Relaxed structures from a DFT study of an adatom of Cu on free-standing monolayer 2H-MoS2

They can include metastable forms and reference structures, such as a clean host or a free molecule. Learned potentials proposed many of the starting structures, and made any amorphous part.

A slab (CuMo36S72, charge +1), relaxed in rev-vdW-DF2:
109
Lattice="19.0201 0 0 -9.5101 16.4719 0 0 0 19" pbc="T T F"
S 3.171 1.831 7.35
S 6.339 1.833 7.331
S 9.511 1.833 7.323
S 12.682 1.833 7.332
S -1.587 4.568 7.342
S 1.588 4.568 7.342
S 4.757 4.573 7.331
S 7.926 4.576 7.323
S 11.095 4.576 7.323
S 14.264 4.572 7.332
S -3.171 7.318 7.324
S 0.001 7.313 7.328
S 3.172 7.318 7.324
S 6.343 7.319 7.323
S 9.51 7.32 7.323
S 12.678 7.319 7.323
S -4.757 10.065 7.324
S -1.586 10.065 7.321
S 1.587 10.065 7.321
S 4.758 10.066 7.324
S 7.929 10.066 7.331
S 11.092 10.066 7.331
S -6.348 12.813 7.341
S -3.175 12.814 7.326
S 0.001 12.813 7.321
S 3.176 12.814 7.328
S 6.348 12.813 7.342
S -4.76 15.563 7.341
S -1.585 15.559 7.323
S 1.587 15.559 7.324
S 4.76 15.563 7.342
S 0 1.823 7.382
S 15.85 1.831 7.351
S 9.51 12.811 7.35
S -7.931 15.56 7.381
S 7.931 15.56 7.382
Mo 0 0 8.943
Mo 3.186 0.011 8.928
Mo 6.347 0.003 8.899
Mo 9.51 0.002 8.891
Mo 12.674 0.003 8.9
Mo 15.835 0.01 8.929
Mo 4.762 2.749 8.909
Mo 7.928 2.748 8.894
Mo 11.093 2.748 8.894
Mo 14.258 2.749 8.91
Mo 1.602 2.753 8.929
Mo 17.418 2.753 8.929
Mo 0 5.49 8.906
Mo 3.176 5.495 8.9
Mo 6.344 5.492 8.894
Mo 9.51 5.491 8.892
Mo 12.677 5.491 8.894
Mo 15.845 5.495 8.9
Mo -1.586 8.235 8.892
Mo 1.587 8.235 8.892
Mo 4.757 8.235 8.892
Mo 7.926 8.232 8.894
Mo 11.095 8.232 8.894
Mo 14.264 8.235 8.891
Mo -3.17 10.98 8.891
Mo 0 10.981 8.888
Mo 3.171 10.98 8.892
Mo 6.34 10.974 8.9
Mo 9.511 10.973 8.91
Mo 12.682 10.974 8.899
Mo -4.755 13.727 8.904
Mo -1.584 13.728 8.891
Mo 1.585 13.728 8.891
Mo 4.756 13.727 8.905
Mo 7.927 13.708 8.929
Mo 11.094 13.708 8.928
S 3.192 1.842 10.49
S 6.354 1.833 10.469
S 9.51 1.831 10.462
S 12.666 1.833 10.47
S 15.829 1.842 10.491
S 0.001 1.909 10.52
S -1.597 4.6 10.478
S 1.598 4.6 10.478
S 4.765 4.586 10.469
S 7.929 4.577 10.462
S 11.092 4.577 10.462
S 14.256 4.586 10.47
S -3.173 7.328 10.463
S 0 7.328 10.464
S 3.173 7.328 10.463
S 6.341 7.32 10.462
S 9.511 7.317 10.462
S 12.68 7.32 10.462
S -4.75 10.06 10.462
S -1.583 10.067 10.458
S 1.584 10.067 10.458
S 4.751 10.06 10.463
S 7.921 10.053 10.469
S 11.1 10.053 10.469
S -6.324 12.788 10.477
S -3.163 12.808 10.462
S 0 12.81 10.458
S 3.164 12.808 10.463
S 6.325 12.788 10.478
S 9.511 12.787 10.49
S -7.855 15.517 10.519
S 7.856 15.517 10.519
S -4.727 15.555 10.477
S -1.577 15.555 10.462
S 1.577 15.555 10.462
S 4.728 15.555 10.478
Cu -0.001 -0.001 11.679

A slab (CuMo36S72, net moment 1 μB), relaxed in rev-vdW-DF2:
109
Lattice="19.0201 0 0 -9.5101 16.4719 0 0 0 19" pbc="T T F"
S 0.001 1.823 7.297
S 3.171 1.829 7.279
S 6.339 1.831 7.269
S 9.511 1.831 7.265
S 12.683 1.832 7.268
S 15.853 1.831 7.279
S -1.585 4.57 7.276
S 1.586 4.568 7.275
S 4.756 4.572 7.268
S 7.926 4.575 7.265
S 11.095 4.576 7.265
S 14.265 4.574 7.268
S -3.171 7.321 7.266
S 0 7.318 7.267
S 3.17 7.319 7.265
S 6.34 7.32 7.264
S 9.51 7.32 7.265
S 12.679 7.321 7.265
S -4.757 10.067 7.266
S -1.586 10.067 7.265
S 1.585 10.067 7.264
S 4.756 10.067 7.265
S 7.927 10.066 7.268
S 11.092 10.066 7.269
S -6.347 12.814 7.276
S -3.173 12.814 7.268
S 0 12.813 7.264
S 3.173 12.814 7.266
S 6.347 12.815 7.275
S 9.51 12.812 7.279
S -7.932 15.561 7.297
S -4.76 15.561 7.276
S -1.585 15.558 7.266
S 1.587 15.558 7.265
S 4.763 15.562 7.275
S 7.934 15.562 7.296
Mo 6.344 0.001 8.838
Mo 9.511 0.001 8.833
Mo 12.679 0.002 8.837
Mo 4.761 2.747 8.841
Mo 7.928 2.746 8.834
Mo 11.095 2.746 8.834
Mo 14.262 2.749 8.841
Mo -3.173 5.494 8.837
Mo 0.001 5.492 8.84
Mo 3.174 5.493 8.837
Mo 6.342 5.491 8.834
Mo 9.51 5.49 8.833
Mo 12.679 5.492 8.834
Mo -4.756 8.236 8.833
Mo -1.585 8.237 8.833
Mo 1.585 8.237 8.833
Mo 4.756 8.235 8.833
Mo 7.925 8.233 8.834
Mo 11.094 8.234 8.834
Mo -3.17 10.982 8.834
Mo 0 10.982 8.832
Mo 3.17 10.982 8.833
Mo 6.34 10.978 8.836
Mo 9.509 10.975 8.841
Mo 12.679 10.978 8.838
Mo -4.756 13.726 8.842
Mo -1.585 13.727 8.834
Mo 1.585 13.727 8.833
Mo 4.755 13.727 8.84
Mo 0.001 0.001 8.866
Mo 3.176 0.009 8.853
Mo 15.847 0.01 8.852
Mo 1.598 2.745 8.852
Mo 17.426 2.747 8.853
Mo 7.93 13.718 8.852
Mo 11.089 13.717 8.853
S 3.187 1.839 10.424
S 6.348 1.832 10.406
S 9.511 1.831 10.402
S 12.675 1.832 10.405
S 15.836 1.84 10.424
S -1.59 4.59 10.411
S 1.591 4.589 10.411
S 4.761 4.58 10.405
S 7.927 4.576 10.401
S 11.094 4.576 10.402
S 14.26 4.581 10.406
S -3.171 7.325 10.402
S 0 7.325 10.403
S 3.171 7.324 10.402
S 6.34 7.32 10.402
S 9.509 7.318 10.402
S 12.679 7.321 10.402
S -4.753 10.064 10.403
S -1.584 10.067 10.401
S 1.585 10.067 10.4
S 4.752 10.064 10.402
S 7.923 10.059 10.406
S 11.096 10.059 10.406
S -6.332 12.8 10.412
S -3.167 12.81 10.404
S 0.001 12.811 10.401
S 3.167 12.81 10.403
S 6.331 12.801 10.41
S 9.509 12.793 10.424
S -4.74 15.555 10.412
S -1.581 15.556 10.403
S 1.583 15.556 10.402
S 4.743 15.556 10.41
S 0.002 1.878 10.465
S -7.885 15.533 10.464
S 7.886 15.534 10.463
Cu 0.001 -0.001 11.736

A slab (CuMo36S72, charge -1), relaxed in rev-vdW-DF2:
109
Lattice="19.0201 0 0 -9.5101 16.4719 0 0 0 19" pbc="T T F"
S 0 1.813 7.221
S 3.164 1.827 7.219
S 6.337 1.831 7.203
S 9.51 1.829 7.2
S 12.683 1.831 7.203
S 15.856 1.827 7.219
S -1.584 4.561 7.215
S 1.584 4.561 7.215
S 4.754 4.572 7.203
S 7.925 4.575 7.198
S 11.095 4.575 7.198
S 14.266 4.572 7.203
S -3.169 7.318 7.204
S 0 7.315 7.206
S 3.169 7.318 7.204
S 6.339 7.322 7.2
S 9.51 7.321 7.198
S 12.681 7.322 7.2
S -4.756 10.069 7.204
S -1.585 10.066 7.204
S 1.585 10.066 7.204
S 4.756 10.069 7.204
S 7.927 10.068 7.203
S 11.093 10.068 7.203
S -6.351 12.82 7.215
S -3.175 12.814 7.206
S 0 12.812 7.204
S 3.175 12.814 7.206
S 6.351 12.82 7.215
S 9.51 12.818 7.219
S -7.94 15.566 7.221
S -4.768 15.563 7.216
S -1.588 15.557 7.205
S 1.588 15.557 7.205
S 4.768 15.563 7.216
S 7.94 15.566 7.221
Mo 0 0 8.804
Mo 3.157 0.002 8.789
Mo 6.342 0.004 8.774
Mo 9.51 -0.001 8.77
Mo 12.679 0.004 8.774
Mo 15.863 0.002 8.789
Mo 1.58 2.733 8.789
Mo 4.761 2.749 8.772
Mo 7.926 2.746 8.768
Mo 11.094 2.746 8.768
Mo 14.259 2.749 8.772
Mo 17.44 2.733 8.789
Mo 0 5.488 8.779
Mo 3.174 5.49 8.774
Mo 6.341 5.491 8.768
Mo 9.51 5.491 8.765
Mo 12.679 5.491 8.768
Mo 15.846 5.49 8.774
Mo -4.755 8.236 8.77
Mo -1.584 8.236 8.772
Mo 1.584 8.236 8.772
Mo 4.755 8.236 8.77
Mo 7.925 8.234 8.768
Mo 11.095 8.235 8.768
Mo -3.17 10.982 8.772
Mo 0 10.981 8.771
Mo 3.17 10.982 8.772
Mo 6.342 10.978 8.774
Mo 9.51 10.974 8.772
Mo 12.678 10.978 8.774
Mo -4.758 13.728 8.779
Mo -1.585 13.726 8.772
Mo 1.585 13.726 8.772
Mo 4.758 13.728 8.779
Mo 7.933 13.737 8.789
Mo 11.087 13.737 8.789
S 6.344 1.835 10.341
S 9.51 1.832 10.338
S 12.676 1.835 10.34
S -1.587 4.581 10.348
S 1.587 4.581 10.348
S 4.761 4.576 10.34
S 7.928 4.577 10.335
S 11.093 4.577 10.335
S 14.259 4.576 10.34
S -3.17 7.322 10.339
S 0 7.322 10.342
S 3.17 7.322 10.339
S 6.342 7.32 10.338
S 9.51 7.318 10.335
S 12.678 7.32 10.338
S -4.754 10.065 10.339
S -1.584 10.067 10.34
S 1.584 10.067 10.34
S 4.754 10.065 10.339
S 7.928 10.06 10.34
S 11.092 10.06 10.34
S -6.336 12.807 10.348
S -3.169 12.811 10.342
S 0 12.81 10.34
S 3.169 12.811 10.342
S 6.336 12.807 10.348
S -4.749 15.555 10.348
S -1.584 15.557 10.339
S 1.584 15.557 10.339
S 4.749 15.555 10.348
S 0 1.843 10.424
S 3.181 1.837 10.364
S 15.839 1.837 10.364
S 9.51 12.799 10.364
S -7.914 15.55 10.424
S 7.914 15.55 10.424
Cu 0.001 0 11.802
